Relaxed structures from a DFT study of a free-standing (001) film of 6 cation layers cut from brookite (Pbca) TiO2; indexed on a 9.2 × 5.4 × 5.1 Å cell, with 2 × (O replaced by 2 F) on each face per 50 Å² cell

They can include metastable forms, forms that only their symmetry keeps from distorting, and reference structures, such as a clean host or a free molecule. Many lattices were held, and may come from another functional. Learned potentials proposed many of the starting structures, and made any amorphous part.

A film (8 F, 44 O and 24 Ti atoms), relaxed in r2SCAN+rVV10:
76
Lattice="5.4414 0 0 0 9.1668 0 0 0 29.5" pbc="T T F"
F 3.392 2.116 6.991
F 0.671 2.462 6.991
F 5.071 6.686 7.377
F 2.35 7.061 7.377
O 0.77 0.027 7.993
Ti 4.852 1.187 7.974
Ti 2.131 3.391 7.975
O 3.489 4.552 7.994
O 3.512 0.11 8.673
O 0.791 4.469 8.673
Ti 4.659 5.701 8.787
Ti 1.937 8.045 8.787
O 4.88 2.098 9.513
O 2.16 2.482 9.515
O 3.331 6.678 9.823
O 0.611 7.068 9.824
Ti 3.271 1.077 10.436
Ti 0.549 3.503 10.436
O 4.619 4.672 10.592
O 1.899 9.075 10.592
O 4.632 0.064 11.288
O 1.912 4.516 11.288
Ti 3.275 5.827 11.472
Ti 0.554 7.922 11.471
O 3.332 2.098 12.047
O 0.612 2.48 12.045
O 4.84 6.69 12.397
O 2.12 7.058 12.395
Ti 4.963 1.178 12.944
Ti 2.242 3.402 12.943
O 3.557 4.666 13.163
O 0.837 9.081 13.162
O 0.832 4.497 13.849
O 3.553 0.083 13.85
Ti 4.919 5.743 14.078
Ti 2.198 8.003 14.08
O 4.864 2.108 14.604
O 2.144 2.476 14.606
O 3.319 6.688 14.965
O 0.599 7.058 14.968
Ti 3.262 1.171 15.494
Ti 0.54 3.412 15.495
O 4.639 4.67 15.723
O 1.918 9.079 15.722
O 4.638 0.091 16.416
O 1.918 4.491 16.416
Ti 3.234 5.786 16.637
Ti 0.513 7.964 16.635
O 3.337 2.107 17.172
O 0.617 2.472 17.17
O 4.85 6.683 17.523
O 2.13 7.067 17.521
Ti 4.925 1.202 18.07
Ti 2.204 3.379 18.068
O 3.552 4.655 18.285
O 0.832 9.093 18.284
O 3.568 0.104 18.976
O 0.847 4.477 18.975
Ti 4.928 5.673 19.176
Ti 2.207 8.076 19.177
O 4.862 2.116 19.747
O 2.142 2.468 19.748
O 3.334 6.72 20.046
O 0.614 7.027 20.048
Ti 3.249 1.213 20.687
Ti 0.529 3.37 20.687
O 4.657 4.658 20.862
O 1.935 9.092 20.861
F 4.713 0.056 21.505
F 1.994 4.525 21.507
Ti 3.276 5.992 21.713
Ti 0.554 7.757 21.714
F 3.284 2.101 22.207
F 0.564 2.478 22.206
O 4.723 6.742 22.509
O 2.002 7.007 22.508

A film (8 F, 44 O and 24 Ti atoms), relaxed in r2SCAN+rVV10:
76
Lattice="5.4414 0 0 0 9.1668 0 0 0 29.6" pbc="T T F"
F 3.425 2.201 7.02
O 0.707 2.474 7.054
F 4.947 6.632 7.348
F 2.259 6.987 7.398
Ti 4.978 1.316 7.901
Ti 2.021 3.316 7.941
F 3.503 4.575 8.023
O 0.724 9.136 8.008
O 3.471 0.153 8.653
O 0.81 4.525 8.728
Ti 2.003 8.1 8.748
Ti 4.833 5.862 8.923
O 4.865 2.121 9.523
O 2.11 2.468 9.516
O 3.33 6.686 9.828
O 0.585 7.055 9.812
Ti 3.262 1.064 10.369
Ti 0.514 3.492 10.444
O 4.591 4.673 10.599
O 1.892 9.059 10.591
O 4.618 0.065 11.274
O 1.892 4.515 11.298
Ti 3.242 5.819 11.477
Ti 0.541 7.966 11.509
O 3.326 2.101 12.035
O 0.602 2.479 12.058
O 4.833 6.693 12.391
O 2.107 7.061 12.405
Ti 4.921 1.197 12.938
Ti 2.242 3.385 12.931
O 0.806 9.074 13.149
O 3.543 4.671 13.162
O 3.529 0.088 13.845
O 0.817 4.498 13.848
Ti 4.909 5.746 14.066
Ti 2.184 7.993 14.088
O 4.851 2.108 14.598
O 2.134 2.479 14.605
O 3.307 6.694 14.963
O 0.584 7.061 14.965
Ti 3.251 1.168 15.49
Ti 0.537 3.427 15.486
O 4.621 4.67 15.72
O 1.896 9.085 15.72
O 4.613 0.086 16.405
O 1.895 4.502 16.406
Ti 3.211 5.765 16.626
Ti 0.484 7.988 16.624
O 3.332 2.11 17.172
O 0.612 2.476 17.169
O 4.838 6.687 17.525
O 2.119 7.068 17.52
Ti 4.899 1.246 18.095
Ti 2.175 3.341 18.096
O 3.539 4.651 18.28
O 0.819 9.102 18.28
O 3.553 0.092 18.974
O 0.833 4.495 18.975
Ti 4.901 5.663 19.134
Ti 2.181 8.089 19.13
O 4.841 2.099 19.742
O 2.12 2.488 19.743
O 3.292 6.684 20.054
O 0.572 7.068 20.054
Ti 3.516 1.12 20.778
Ti 0.794 3.466 20.78
O 4.661 4.697 20.896
O 1.941 9.056 20.894
O 1.962 4.616 21.573
Ti 3.321 5.776 21.594
Ti 0.601 7.979 21.593
O 4.682 9.137 21.573
F 3.11 2.113 22.184
F 0.389 2.473 22.186
F 4.781 6.704 22.579
F 2.06 7.05 22.58

A film (8 F, 44 O and 24 Ti atoms), relaxed in r2SCAN+rVV10:
76
Lattice="5.4414 0 0 0 9.1668 0 0 0 29.5" pbc="T T F"
F 3.426 2.201 7.011
O 0.709 2.473 7.04
F 4.948 6.634 7.337
F 2.26 6.992 7.38
Ti 4.98 1.316 7.89
Ti 2.022 3.317 7.928
F 3.503 4.577 8.009
O 0.726 9.136 7.999
O 3.473 0.153 8.641
O 0.81 4.526 8.713
Ti 2.006 8.099 8.735
Ti 4.834 5.861 8.911
O 4.865 2.122 9.51
O 2.11 2.469 9.504
O 3.33 6.686 9.814
O 0.586 7.055 9.8
Ti 3.261 1.065 10.357
Ti 0.514 3.492 10.432
O 4.591 4.674 10.585
O 1.893 9.059 10.579
O 4.62 0.066 11.261
O 1.893 4.515 11.284
Ti 3.243 5.82 11.464
Ti 0.542 7.965 11.495
O 3.326 2.101 12.022
O 0.601 2.48 12.045
O 4.833 6.694 12.376
O 2.107 7.061 12.391
Ti 4.92 1.196 12.924
Ti 2.242 3.387 12.917
O 3.544 4.671 13.148
O 0.808 9.075 13.136
O 3.531 0.088 13.832
O 0.821 4.5 13.835
Ti 4.911 5.743 14.052
Ti 2.187 7.998 14.073
O 4.848 2.111 14.584
O 2.131 2.478 14.59
O 3.308 6.695 14.949
O 0.585 7.061 14.952
Ti 3.243 1.175 15.479
Ti 0.528 3.422 15.474
O 4.624 4.672 15.705
O 1.899 9.084 15.705
O 4.622 0.094 16.397
O 1.904 4.495 16.398
Ti 3.222 5.787 16.62
Ti 0.496 7.967 16.618
O 3.324 2.111 17.154
O 0.605 2.475 17.15
O 4.834 6.686 17.506
O 2.116 7.07 17.501
Ti 4.913 1.207 18.049
Ti 2.188 3.382 18.049
O 3.537 4.658 18.266
O 0.817 9.096 18.266
O 3.553 0.107 18.956
O 0.832 4.479 18.955
Ti 4.913 5.675 19.158
Ti 2.193 8.078 19.156
O 4.847 2.12 19.725
O 2.126 2.469 19.726
O 3.32 6.723 20.026
O 0.6 7.029 20.027
Ti 3.234 1.215 20.665
Ti 0.514 3.372 20.667
O 4.643 4.66 20.844
O 1.921 9.094 20.842
F 4.698 0.059 21.484
F 1.978 4.528 21.485
Ti 3.26 5.995 21.694
Ti 0.539 7.76 21.693
F 3.275 2.11 22.181
F 0.555 2.473 22.18
O 4.707 6.746 22.489
O 1.986 7.009 22.488
